Relaxed structures: La(111) on SrF2(111) (fluorite structure)

The metal film is strained to fit the substrate, and the learned potential PET-MAD placed it. DFT then relaxed the substrate's upper half and the film's two nearest planes, with the rest of the film rigid.

The interface (42 F, 36 La and 21 Sr atoms), relaxed in r2SCAN+rVV10:
99
Lattice="-10.1882 3.5293 0 -8.1506 -7.0586 0 0 0 31.4571" pbc="T T F"
F -12.219 -4.706 5.5
F -8.144 -4.706 5.5
F -14.257 -1.177 5.5
F -10.181 -1.177 5.5
F -6.106 -1.177 5.5
F -2.031 -1.177 5.5
F -8.144 2.352 5.5
Sr -10.184 -5.882 6.324
Sr -16.297 -2.353 6.324
Sr -12.222 -2.353 6.324
Sr -8.146 -2.353 6.324
Sr -4.071 -2.353 6.324
Sr -10.184 1.176 6.324
Sr -6.109 1.176 6.324
F -18.333 -3.529 7.173
F -14.258 -3.529 7.173
F -10.183 -3.529 7.173
F -6.107 -3.529 7.173
F -12.22 0.001 7.173
F -8.145 0.001 7.173
F -4.07 0.001 7.173
F -10.187 -5.883 8.812
F -16.3 -2.354 8.812
F -12.224 -2.354 8.812
F -8.149 -2.354 8.812
F -4.074 -2.354 8.812
F -10.187 1.176 8.812
F -6.111 1.176 8.812
Sr -14.263 -3.529 9.662
Sr -10.188 -3.529 9.662
Sr -6.113 -3.529 9.662
Sr -12.226 0 9.662
Sr -8.151 0 9.662
Sr -4.075 0 9.662
Sr 0 0 9.662
F -12.24 -4.706 10.513
F -8.159 -4.708 10.481
F -14.257 -1.19 10.513
F -10.183 -1.17 10.479
F -6.108 -1.185 10.482
F -2.037 -1.177 10.535
F -8.143 2.364 10.515
F -6.119 -3.574 12.13
F -10.223 -3.51 12.13
F -8.112 0.016 12.131
F -14.262 -3.534 12.18
F -12.226 0.029 12.184
F -4.043 -0.013 12.183
F -10.214 3.503 12.188
Sr -8.2 -4.704 12.943
Sr -6.093 -1.224 12.946
Sr -10.157 -1.143 12.939
Sr -12.247 -4.677 13.007
Sr -14.285 -1.216 13.005
Sr -8.104 2.351 13.006
Sr -2.038 -1.179 13.158
F -8.155 -2.358 13.732
F -16.416 -2.364 13.837
F -12.173 -2.258 13.836
F -10.243 -5.778 13.892
F -4.131 -2.451 13.865
F -6.046 1.075 13.852
F -10.063 1.163 13.89
La -8.14 -2.378 16.282
La -11.866 -1.851 16.341
La -6.726 -5.798 16.353
La -10.368 -5.315 16.426
La -4.491 -2.789 16.4
La -5.829 0.598 16.377
La -9.573 1.011 16.408
La -14.243 -3.531 17.325
La -1.989 -1.235 17.468
La -10.164 -2.635 19.522
La -6.699 -3.741 19.568
La -7.534 -0.268 19.562
La -12.798 -4.947 19.803
La -16.465 -3.882 19.776
La -13.67 -1.316 19.804
La -9.373 -6.102 19.939
La -4.201 -1.242 19.924
La -11.008 0.836 20.051
La -8.822 -4.251 22.83
La -12.219 -3.074 22.83
La -15.615 -1.898 22.83
La -6.106 -1.898 22.83
La -9.502 -0.722 22.83
La -12.898 0.455 22.83
La -3.389 0.455 22.83
La -6.785 1.631 22.83
La -10.181 2.808 22.83
La -7.464 -5.819 25.85
La -10.86 -4.643 25.85
La -14.256 -3.467 25.85
La -4.747 -3.467 25.85
La -8.143 -2.29 25.85
La -11.539 -1.114 25.85
La -2.03 -1.114 25.85
La -5.426 0.063 25.85
La -8.822 1.239 25.85

The strained film alone (36 La atoms), relaxed in r2SCAN+rVV10:
36
Lattice="-10.1882 3.5293 0 -8.1506 -7.0586 0 0 0 31.4571" pbc="T T F"
La -7.448 -5.807 16.849
La -4.764 -3.433 16.81
La -8.117 -2.291 16.827
La -10.863 -4.659 16.881
La -14.261 -3.487 16.863
La -11.535 -1.109 16.862
La -2.041 -1.125 16.903
La -5.439 0.05 16.852
La -8.846 1.231 16.858
La -6.763 -3.856 19.746
La -10.164 -2.675 19.747
La -13.596 -1.502 19.745
La -4.082 -1.494 19.747
La -9.526 -6.224 19.796
La -12.88 -5.001 19.766
La -16.275 -3.86 19.773
La -7.468 -0.339 19.753
La -10.87 0.845 19.791
La -8.822 -4.251 22.83
La -12.219 -3.074 22.83
La -15.615 -1.898 22.83
La -6.106 -1.898 22.83
La -9.502 -0.722 22.83
La -12.898 0.455 22.83
La -3.389 0.455 22.83
La -6.785 1.631 22.83
La -10.181 2.808 22.83
La -7.464 -5.819 25.85
La -10.86 -4.643 25.85
La -14.256 -3.467 25.85
La -4.747 -3.467 25.85
La -8.143 -2.29 25.85
La -11.539 -1.114 25.85
La -2.03 -1.114 25.85
La -5.426 0.063 25.85
La -8.822 1.239 25.85

The substrate's slab alone (42 F and 21 Sr atoms), relaxed in r2SCAN+rVV10:
63
Lattice="-10.1882 3.5293 0 -8.1506 -7.0586 0 0 0 31.4571" pbc="T T F"
F -12.219 -4.706 5.5
F -8.144 -4.706 5.5
F -14.257 -1.177 5.5
F -10.181 -1.177 5.5
F -6.106 -1.177 5.5
F -2.031 -1.177 5.5
F -8.144 2.352 5.5
Sr -10.184 -5.882 6.324
Sr -16.297 -2.353 6.324
Sr -12.222 -2.353 6.324
Sr -8.146 -2.353 6.324
Sr -4.071 -2.353 6.324
Sr -10.184 1.176 6.324
Sr -6.109 1.176 6.324
F -18.333 -3.529 7.173
F -14.258 -3.529 7.173
F -10.183 -3.529 7.173
F -6.107 -3.529 7.173
F -12.22 0.001 7.173
F -8.145 0.001 7.173
F -4.07 0.001 7.173
F -10.187 -5.883 8.812
F -16.3 -2.354 8.812
F -12.224 -2.354 8.812
F -8.149 -2.354 8.812
F -4.074 -2.354 8.812
F -10.187 1.176 8.812
F -6.111 1.176 8.812
Sr -14.263 -3.529 9.663
Sr -10.188 -3.529 9.663
Sr -6.113 -3.529 9.663
Sr -12.226 0 9.663
Sr -8.151 0 9.663
Sr -4.075 0 9.663
Sr 0 0 9.663
F -12.225 -4.706 10.514
F -8.149 -4.706 10.514
F -14.262 -1.176 10.514
F -10.187 -1.176 10.514
F -6.112 -1.176 10.514
F -2.036 -1.176 10.514
F -8.149 2.353 10.514
F -14.262 -3.533 12.153
F -10.187 -3.533 12.153
F -6.111 -3.533 12.153
F -12.224 -0.004 12.153
F -8.149 -0.004 12.153
F -4.074 -0.004 12.153
F -10.187 3.525 12.153
Sr -12.226 -4.708 13.002
Sr -8.151 -4.708 13.002
Sr -14.264 -1.179 13.002
Sr -10.189 -1.179 13.002
Sr -6.114 -1.179 13.002
Sr -2.038 -1.179 13.002
Sr -8.151 2.35 13.002
F -10.188 -5.885 13.824
F -16.301 -2.355 13.824
F -12.226 -2.355 13.824
F -8.15 -2.355 13.824
F -4.075 -2.355 13.824
F -10.188 1.174 13.824
F -6.113 1.174 13.824

The strained film alone (36 La atoms), relaxed in r2SCAN+rVV10:
36
Lattice="-10.1882 3.5293 0 -8.1506 -7.0586 0 0 0 31.4571" pbc="T T F"
La -7.361 -5.635 16.201
La -10.756 -4.458 16.202
La -14.153 -3.282 16.202
La -4.644 -3.282 16.202
La -8.04 -2.106 16.201
La -11.436 -0.929 16.202
La -1.927 -0.929 16.202
La -5.323 0.247 16.202
La -8.719 1.424 16.201
La -9.4 -6.027 19.127
La -12.796 -4.851 19.126
La -16.192 -3.674 19.127
La -6.684 -3.674 19.127
La -10.08 -2.497 19.127
La -13.476 -1.322 19.126
La -3.967 -1.321 19.126
La -7.363 -0.145 19.127
La -10.759 1.032 19.126
La -8.718 -4.066 22.148
La -12.114 -2.889 22.148
La -15.51 -1.713 22.148
La -6.001 -1.713 22.148
La -9.397 -0.536 22.148
La -12.793 0.64 22.148
La -3.284 0.64 22.148
La -6.68 1.817 22.148
La -10.076 2.993 22.148
La -7.359 -5.634 25.168
La -10.755 -4.458 25.168
La -14.151 -3.281 25.168
La -4.642 -3.281 25.168
La -8.038 -2.105 25.168
La -11.434 -0.929 25.168
La -1.925 -0.928 25.168
La -5.322 0.248 25.168
La -8.718 1.424 25.168
